Relaxed structures: P42/mnm Bi2MgO6(100) on R-3c Ga2O3(10-11)

1 cell of Bi2MgO6(100) on 2 of Ga2O3(10-11), with [010] along [1-210]; the film is strained by +3.3% and −3.7% in the plane and +0.2% along its normal. The learned potential PET-MAD placed the film on the substrate, for up to three pairs of terminations. DFT then relaxed up to 6 Å on each side of the interface, with the rest of the substrate held and the rest of the film rigid, and the same atoms of each slab alone.

The interface (20 Bi, 36 Ga, 10 Mg and 114 O atoms), relaxed in r2SCAN+rVV10:
180
Lattice="4.9855 0 0 0 9.3991 0 0 0 56" pbc="T T F"
O 1.039 4.528 6.548
O 3.531 9.228 6.548
Ga 2.547 3.928 7.292
Ga 0.054 8.627 7.292
O 3.785 2.564 7.4
O 1.293 7.264 7.4
Ga 2.792 0.969 7.756
Ga 0.299 5.668 7.756
O 0.962 0.725 8.039
O 3.454 5.424 8.039
O 1.707 3.15 8.854
O 4.2 7.849 8.854
Ga 0.027 2.318 8.953
Ga 2.52 7.018 8.953
O 3.581 0.952 9.519
O 1.088 5.652 9.519
Ga 2.489 4.293 10.102
Ga 4.981 8.993 10.102
O 4.247 3.575 10.294
O 1.755 8.275 10.294
O 0.776 1.322 10.761
O 3.269 6.022 10.761
Ga 2.5 0.604 11.117
Ga 0.008 5.304 11.117
O 1.485 3.942 11.637
O 3.978 8.642 11.637
Ga 0 2.582 12.011
Ga 2.493 7.282 12.011
O 3.249 1.837 12.386
O 0.756 6.537 12.386
O 4.229 4.328 12.825
O 1.736 9.028 12.825
Ga 2.493 3.583 13.201
Ga 0 8.283 13.201
O 0.98 2.238 13.633
O 3.473 6.938 13.633
Ga 2.493 0.894 14.066
Ga 0 5.593 14.066
O 4.229 0.149 14.441
O 1.736 4.848 14.441
O 3.249 2.64 14.88
O 0.756 7.339 14.88
Ga 0 1.895 15.256
Ga 2.493 6.594 15.256
O 1.513 0.55 15.688
O 4.005 5.249 15.688
Ga 2.493 3.905 16.121
Ga 0 8.604 16.121
O 0.756 3.159 16.496
O 3.249 7.859 16.496
O 4.229 0.951 16.935
O 1.736 5.65 16.935
Ga 2.493 0.206 17.311
Ga 0 4.905 17.311
O 3.473 3.561 17.744
O 0.98 8.26 17.744
Ga 0 2.216 18.176
Ga 2.493 6.915 18.176
O 1.736 1.471 18.552
O 4.229 6.17 18.552
O 0.756 3.962 18.991
O 3.249 8.661 18.991
Ga 4.969 7.868 19.339
Ga 2.5 3.232 19.387
O 3.991 1.893 19.765
O 1.524 6.513 19.773
Ga 2.471 0.529 20.216
Ga 0.062 5.166 20.335
O 3.299 4.451 20.647
O 0.751 9.159 20.563
O 4.277 6.915 21.016
O 1.706 2.303 21.059
Ga 4.961 1.542 21.35
Ga 2.545 6.156 21.322
O 3.5 0.239 21.784
O 1.074 4.841 22.01
Ga 0.099 8.212 22.218
Ga 2.457 3.518 22.445
O 1.767 7.393 22.517
O 4.104 2.632 22.717
O 0.919 0.575 23.035
O 3.49 5.202 23.216
Ga 2.681 9.392 23.506
O 4.012 8.033 23.685
Ga 0.147 4.612 23.96
Ga 2.668 6.724 24.045
Ga 0.032 1.783 24.14
O 1.347 3.091 24.114
O 1.394 5.64 24.989
O 1.755 8.428 24.975
O 3.635 0.97 25.06
O 3.998 3.794 25.561
O 3.855 6.719 25.708
Mg 3.045 2.212 26.497
Bi 2.808 5.174 26.565
Bi 2.916 8.408 26.614
O 1.891 3.578 27.45
O 2.018 0.685 27.453
O 1.975 6.837 27.621
O 4.489 2.116 27.938
O 4.562 8.44 27.88
O 4.395 5.281 28.061
Mg 0.418 6.833 28.936
Bi 0.477 0.582 28.959
Bi 0.392 3.741 28.958
O 1.384 5.291 29.911
O 1.367 8.387 29.902
O 1.366 2.172 29.954
O 3.847 0.597 30.351
O 3.861 3.664 30.417
O 3.875 6.856 30.376
Mg 2.926 2.144 31.36
Bi 2.925 5.255 31.36
Bi 2.926 8.432 31.362
O 1.979 0.601 32.318
O 1.983 3.687 32.324
O 1.969 6.843 32.344
O 4.463 2.143 32.795
O 4.476 5.3 32.815
O 4.473 8.388 32.819
Bi 0.435 0.555 33.779
Bi 0.432 3.733 33.778
Mg 0.433 6.844 33.78
O 1.379 5.3 34.739
O 1.38 8.387 34.739
O 1.391 2.145 34.762
O 3.871 0.599 35.236
O 3.874 3.689 35.238
O 3.884 6.843 35.215
Mg 2.926 2.144 36.197
Bi 2.925 5.255 36.197
Bi 2.926 8.432 36.199
O 1.979 0.601 37.156
O 1.983 3.687 37.161
O 1.969 6.843 37.182
O 4.463 2.143 37.632
O 4.476 5.3 37.652
O 4.473 8.388 37.656
Bi 0.435 0.555 38.617
Bi 0.432 3.733 38.615
Mg 0.433 6.844 38.617
O 1.391 2.145 39.599
O 1.379 5.3 39.577
O 1.38 8.387 39.576
O 3.871 0.599 40.073
O 3.874 3.689 40.076
O 3.884 6.843 40.053
Mg 2.926 2.144 41.034
Bi 2.925 5.255 41.035
Bi 2.926 8.432 41.036
O 1.979 0.601 41.993
O 1.983 3.687 41.998
O 1.969 6.843 42.019
O 4.463 2.143 42.469
O 4.476 5.3 42.489
O 4.473 8.388 42.493
Bi 0.435 0.555 43.454
Bi 0.432 3.733 43.453
Mg 0.433 6.844 43.454
O 1.385 2.145 44.431
O 1.369 5.303 44.428
O 1.372 8.382 44.428
O 3.891 0.612 44.939
O 3.892 3.676 44.941
O 3.881 6.845 44.892
Mg 2.929 2.144 45.864
Bi 2.92 5.258 45.863
Bi 2.922 8.431 45.866
O 1.934 0.631 46.791
O 1.937 3.658 46.795
O 1.913 6.844 46.822
O 4.323 5.294 47.417
O 4.322 8.395 47.422
O 4.327 2.143 47.505
Bi 0.513 0.535 48.292
Bi 0.509 3.756 48.291
Mg 0.477 6.845 48.28
O 1.228 2.147 49.407
O 1.113 5.283 49.367
O 1.118 8.407 49.366

The strained slab of P42/mnm Bi2MgO6(100) alone (20 Bi, 10 Mg and 60 O atoms), relaxed in r2SCAN+rVV10:
90
Lattice="4.9855 0 0 0 9.3991 0 0 0 38.4" pbc="T T F"
O 3.602 0.583 7.243
O 3.604 3.696 7.244
O 3.764 6.839 7.218
Mg 2.962 2.139 8.34
Bi 3.025 5.233 8.314
Bi 3.025 8.445 8.315
O 1.853 6.839 9.101
O 1.836 0.578 9.204
O 1.835 3.701 9.202
O 4.405 2.139 9.803
O 4.429 5.326 9.832
O 4.43 8.353 9.831
Bi 0.44 0.552 10.745
Bi 0.439 3.726 10.743
Mg 0.455 6.839 10.743
O 1.398 2.14 11.722
O 1.412 5.308 11.678
O 1.413 8.369 11.678
O 3.887 0.597 12.2
O 3.887 3.681 12.199
O 3.901 6.839 12.194
Mg 2.935 2.139 13.153
Bi 2.933 5.25 13.153
Bi 2.934 8.427 13.155
O 1.987 0.596 14.112
O 1.991 3.682 14.117
O 1.978 6.838 14.138
O 4.471 2.138 14.588
O 4.484 5.295 14.608
O 4.482 8.383 14.612
Bi 0.443 0.55 15.573
Bi 0.441 3.728 15.572
Mg 0.441 6.839 15.573
O 1.388 5.295 16.533
O 1.389 8.382 16.533
O 1.399 2.14 16.555
O 3.88 0.593 17.029
O 3.883 3.684 17.032
O 3.892 6.838 17.009
Mg 2.935 2.139 17.991
Bi 2.933 5.25 17.991
Bi 2.934 8.427 17.992
O 1.987 0.596 18.949
O 1.991 3.682 18.954
O 1.978 6.838 18.975
O 4.471 2.138 19.425
O 4.484 5.295 19.446
O 4.482 8.383 19.45
Bi 0.443 0.55 20.41
Bi 0.441 3.728 20.409
Mg 0.441 6.839 20.41
O 1.399 2.14 21.393
O 1.388 5.295 21.37
O 1.389 8.382 21.37
O 3.892 6.838 21.846
O 3.88 0.593 21.866
O 3.883 3.684 21.869
Mg 2.935 2.139 22.828
Bi 2.933 5.25 22.828
Bi 2.934 8.427 22.83
O 1.987 0.596 23.787
O 1.991 3.682 23.792
O 1.978 6.838 23.812
O 4.471 2.138 24.263
O 4.484 5.295 24.283
O 4.482 8.383 24.287
Bi 0.443 0.55 25.247
Bi 0.441 3.728 25.246
Mg 0.441 6.839 25.248
O 1.394 2.139 26.225
O 1.378 5.298 26.222
O 1.38 8.377 26.222
O 3.9 0.607 26.733
O 3.9 3.671 26.734
O 3.89 6.84 26.685
Mg 2.937 2.139 27.658
Bi 2.929 5.253 27.657
Bi 2.931 8.426 27.659
O 1.942 0.626 28.585
O 1.945 3.653 28.589
O 1.921 6.839 28.616
O 4.332 5.289 29.21
O 4.331 8.39 29.215
O 4.335 2.138 29.299
Bi 0.522 0.53 30.085
Bi 0.518 3.751 30.084
Mg 0.486 6.84 30.073
O 1.236 2.142 31.2
O 1.121 5.278 31.16
O 1.126 8.402 31.16

The interface (20 Bi, 36 Ga, 10 Mg and 114 O atoms), relaxed in r2SCAN+rVV10:
180
Lattice="4.9855 0 0 0 9.3991 0 0 0 57.6" pbc="T T F"
O 1.039 4.528 6.88
O 3.531 9.228 6.88
Ga 2.547 3.928 7.623
Ga 0.054 8.627 7.623
O 3.785 2.564 7.731
O 1.293 7.264 7.731
Ga 2.792 0.969 8.087
Ga 0.299 5.668 8.087
O 0.962 0.725 8.37
O 3.454 5.424 8.37
O 1.707 3.15 9.186
O 4.2 7.849 9.186
Ga 0.027 2.318 9.285
Ga 2.52 7.018 9.285
O 3.581 0.952 9.85
O 1.088 5.652 9.85
Ga 2.489 4.293 10.434
Ga 4.981 8.993 10.434
O 4.247 3.575 10.625
O 1.755 8.275 10.625
O 0.776 1.322 11.092
O 3.269 6.022 11.092
Ga 2.5 0.604 11.448
Ga 0.008 5.304 11.448
O 1.485 3.942 11.968
O 3.978 8.642 11.968
Ga 0 2.582 12.342
Ga 2.493 7.282 12.342
O 3.249 1.837 12.718
O 0.756 6.537 12.718
O 4.229 4.328 13.157
O 1.736 9.028 13.157
Ga 2.493 3.583 13.532
Ga 0 8.283 13.532
O 0.98 2.238 13.965
O 3.473 6.938 13.965
Ga 2.493 0.894 14.397
Ga 0 5.593 14.397
O 4.229 0.149 14.773
O 1.736 4.848 14.773
O 3.249 2.64 15.212
O 0.756 7.339 15.212
Ga 0 1.895 15.587
Ga 2.493 6.594 15.587
O 1.513 0.55 16.02
O 4.005 5.249 16.02
Ga 2.493 3.905 16.452
Ga 0 8.604 16.452
O 0.756 3.159 16.828
O 3.249 7.859 16.828
O 4.229 0.951 17.267
O 1.736 5.65 17.267
Ga 2.493 0.206 17.642
Ga 0 4.905 17.642
O 3.473 3.561 18.075
O 0.98 8.26 18.075
Ga 0 2.216 18.508
Ga 2.493 6.915 18.508
O 1.736 1.471 18.883
O 4.229 6.17 18.883
O 0.756 3.962 19.322
O 3.249 8.661 19.322
Ga 4.974 7.889 19.679
Ga 2.513 3.287 19.792
O 3.944 1.883 20.079
O 1.528 6.582 20.138
Ga 2.44 0.496 20.53
Ga 0.058 5.268 20.535
O 3.325 4.579 20.895
O 0.718 9.161 20.915
O 4.217 6.965 21.381
O 1.641 2.223 21.465
Ga 4.88 1.46 21.648
Ga 2.535 6.097 21.875
O 3.444 0.192 22.137
O 1.034 4.9 22.138
Ga 0.094 8.133 22.563
O 4.016 2.771 22.771
O 1.783 7.465 22.983
Ga 2.26 2.345 23.275
O 0.888 0.618 23.41
Ga 4.91 4.264 23.401
O 3.58 5.449 23.692
Ga 2.576 8.994 23.837
O 4.222 8.094 24.226
O 0.913 3.091 24.51
O 3.045 1.302 24.681
Ga 4.864 1.454 24.719
Ga 3.415 6.625 25.133
O 2.245 8.107 25.635
O 2.394 5.14 25.823
O 0.294 0.856 26.419
O 4.816 6.68 26.475
Bi 0.95 8.422 27.154
Bi 1.158 5.272 27.394
Mg 1.119 1.979 27.768
O 2.059 0.41 28.324
O 1.976 3.591 28.333
O 1.967 6.891 28.305
O 4.456 5.136 28.694
O 4.514 8.333 28.724
O 4.431 2.076 28.781
Mg 3.56 6.768 29.676
Bi 3.54 0.426 29.778
Bi 3.54 3.639 29.819
O 2.57 2.037 30.732
O 2.598 5.246 30.681
O 2.672 8.257 30.783
O 0.145 0.522 31.171
O 0.135 3.592 31.198
O 0.126 6.748 31.155
Mg 1.061 2.059 32.174
Bi 1.062 5.169 32.174
Bi 1.061 8.346 32.176
O 2.008 0.515 33.133
O 2.004 3.602 33.138
O 2.018 6.758 33.159
O 4.509 2.057 33.609
O 4.497 5.215 33.629
O 4.499 8.302 33.633
Bi 3.552 0.47 34.594
Bi 3.555 3.647 34.592
Mg 3.554 6.758 34.594
O 2.596 2.059 35.576
O 2.608 5.214 35.554
O 2.607 8.301 35.553
O 0.116 0.513 36.05
O 0.103 6.758 36.03
O 0.113 3.603 36.053
Mg 1.061 2.059 37.011
Bi 1.062 5.169 37.011
Bi 1.061 8.346 37.013
O 2.008 0.515 37.97
O 2.004 3.602 37.975
O 2.018 6.758 37.996
O 4.509 2.057 38.446
O 4.497 5.215 38.467
O 4.499 8.302 38.47
Bi 3.552 0.47 39.431
Bi 3.555 3.647 39.43
Mg 3.554 6.758 39.431
O 2.596 2.059 40.413
O 2.608 5.214 40.391
O 2.607 8.301 40.391
O 0.116 0.513 40.887
O 0.113 3.603 40.89
O 0.103 6.758 40.867
Mg 1.061 2.059 41.849
Bi 1.062 5.169 41.849
Bi 1.061 8.346 41.85
O 2.008 0.515 42.807
O 2.004 3.602 42.813
O 2.018 6.758 42.833
O 4.509 2.057 43.283
O 4.497 5.215 43.304
O 4.499 8.302 43.308
Bi 3.552 0.47 44.268
Bi 3.555 3.647 44.267
Mg 3.554 6.758 44.269
O 2.62 2.054 45.291
O 2.652 5.234 45.265
O 2.631 8.297 45.281
O 0.169 3.558 45.682
O 0.085 0.544 45.783
O 0.068 6.747 45.752
Bi 1.03 8.354 46.644
Bi 1.095 5.121 46.652
Mg 1.053 2.077 46.768
O 1.951 0.492 47.723
O 2.037 3.62 47.739
O 1.951 6.8 47.672
O 4.575 5.115 48.059
O 4.456 2.053 48.273
O 4.559 8.316 48.291
Mg 3.622 6.658 48.655
Bi 3.485 0.469 49.148
Bi 3.522 3.796 49.304
O 3.002 5.57 50.134
O 1.578 2.642 50.4
O 0.637 3.461 50.7

The strained slab of P42/mnm Bi2MgO6(100) alone (20 Bi, 10 Mg and 60 O atoms), relaxed in r2SCAN+rVV10:
90
Lattice="4.9855 0 0 0 9.3991 0 0 0 38.4" pbc="T T F"
O 3.06 8.071 6.667
O 4.02 7.292 7.022
O 0.474 0.897 7.282
Bi 1.003 8.507 8.069
Bi 0.997 5.19 8.31
Mg 1.124 1.967 8.747
O 2.06 3.618 9.155
O 1.96 6.73 9.199
O 2.077 0.421 9.35
O 4.445 5.188 9.73
O 4.537 8.319 9.712
O 4.454 2.105 9.764
Mg 3.511 6.773 10.645
Bi 3.57 0.414 10.75
Bi 3.51 3.647 10.779
O 2.554 2.042 11.682
O 2.564 5.235 11.658
O 2.637 8.258 11.751
O 0.123 0.532 12.18
O 0.114 3.598 12.165
O 0.097 6.75 12.154
Mg 1.047 2.058 13.149
Bi 1.048 5.168 13.149
Bi 1.047 8.345 13.15
O 1.994 0.514 14.107
O 1.99 3.601 14.113
O 2.004 6.757 14.133
O 4.496 2.056 14.584
O 4.483 5.213 14.604
O 4.485 8.301 14.608
Bi 3.538 0.469 15.568
Bi 3.541 3.646 15.567
Mg 3.54 6.757 15.569
O 2.594 5.213 16.529
O 2.593 8.3 16.528
O 2.582 2.058 16.551
O 0.102 0.512 17.025
O 0.099 3.602 17.027
O 0.089 6.757 17.004
Mg 1.047 2.058 17.986
Bi 1.048 5.168 17.986
Bi 1.047 8.345 17.988
O 1.994 0.514 18.945
O 1.99 3.601 18.95
O 2.004 6.757 18.971
O 4.496 2.056 19.421
O 4.483 5.213 19.441
O 4.485 8.301 19.445
Bi 3.538 0.469 20.406
Bi 3.541 3.646 20.404
Mg 3.54 6.757 20.406
O 2.582 2.058 21.388
O 2.594 5.213 21.366
O 2.593 8.3 21.365
O 0.089 6.757 21.842
O 0.102 0.512 21.862
O 0.099 3.602 21.865
Mg 1.047 2.058 22.823
Bi 1.048 5.168 22.823
Bi 1.047 8.345 22.825
O 1.994 0.514 23.782
O 1.99 3.601 23.787
O 2.004 6.757 23.808
O 4.496 2.056 24.258
O 4.483 5.213 24.279
O 4.485 8.301 24.282
Bi 3.538 0.469 25.243
Bi 3.541 3.646 25.242
Mg 3.54 6.757 25.243
O 2.639 5.233 26.24
O 2.607 2.054 26.265
O 2.617 8.296 26.255
O 0.156 3.557 26.657
O 0.055 6.747 26.726
O 0.071 0.543 26.758
Bi 1.081 5.12 27.627
Bi 1.016 8.353 27.619
Mg 1.039 2.076 27.743
O 1.938 6.799 28.647
O 1.937 0.491 28.697
O 2.023 3.619 28.714
O 4.561 5.114 29.034
O 4.443 2.052 29.248
O 4.545 8.315 29.265
Mg 3.608 6.657 29.63
Bi 3.472 0.469 30.122
Bi 3.509 3.795 30.279
O 2.988 5.569 31.108
O 1.565 2.64 31.375
O 0.624 3.46 31.674
